Relaxed structures: Sr2PAt

In Sr2PAt, one P atom in 7 was replaced by Si or S. All runs used one cell of 28 atoms, in which the atoms and the lattice relaxed.

Si substituting for P in Sr2PAt (R-3m), 1 in 7, spin-polarized, relaxed in r2SCAN (VASP):
{"group": "R-3", "cell": {"a": 12.176, "c": 23.927}, "sites": [["At", "3b", 0, 0, 0.5], ["At", "18f", 0.0492, 0.2366, 0.1655], ["P", "18f", 0.0444, 0.2346, 0.6666], ["Si", "3a", 0, 0, 0], ["Sr", "6c", 0, 0, 0.2704], ["Sr", "18f", 0.0464, 0.2374, 0.3966], ["Sr", "18f", 0.0503, 0.2478, 0.9375]]}

Si substituting for P in Sr2PAt (R-3m), 1 in 7, spin-polarized, relaxed in PBEsol (VASP):
{"group": "R-3", "cell": {"a": 11.919, "c": 23.827}, "sites": [["At", "3b", 0, 0, 0.5], ["At", "18f", 0.0492, 0.8107, 0.1667], ["P", "18f", 0.0466, 0.8096, 0.6668], ["Si", "3a", 0, 0, 0], ["Sr", "6c", 0, 0, 0.2698], ["Sr", "18f", 0.0466, 0.8089, 0.3967], ["Sr", "18f", 0.0491, 0.8044, 0.9349]]}

S substituting for P in Sr2PAt (R-3m), 1 in 7, relaxed in r2SCAN (VASP):
{"group": "R-3", "cell": {"a": 12.021, "c": 23.982}, "sites": [["At", "3b", 0, 0, 0.5], ["At", "18f", 0.0472, 0.8109, 0.1657], ["P", "18f", 0.0495, 0.8089, 0.6666], ["S", "3a", 0, 0, 0], ["Sr", "6c", 0, 0, 0.2705], ["Sr", "18f", 0.0483, 0.81, 0.3969], ["Sr", "18f", 0.0484, 0.8065, 0.936]]}

S substituting for P in Sr2PAt (R-3m), 1 in 7, relaxed in PBEsol (VASP):
{"group": "R-3", "cell": {"a": 11.845, "c": 23.659}, "sites": [["At", "3b", 0, 0, 0.5], ["At", "18f", 0.0471, 0.8106, 0.1659], ["P", "18f", 0.0495, 0.809, 0.6666], ["S", "3a", 0, 0, 0], ["Sr", "6c", 0, 0, 0.2698], ["Sr", "18f", 0.0483, 0.8069, 0.9355], ["Sr", "18f", 0.0484, 0.8101, 0.3975]]}
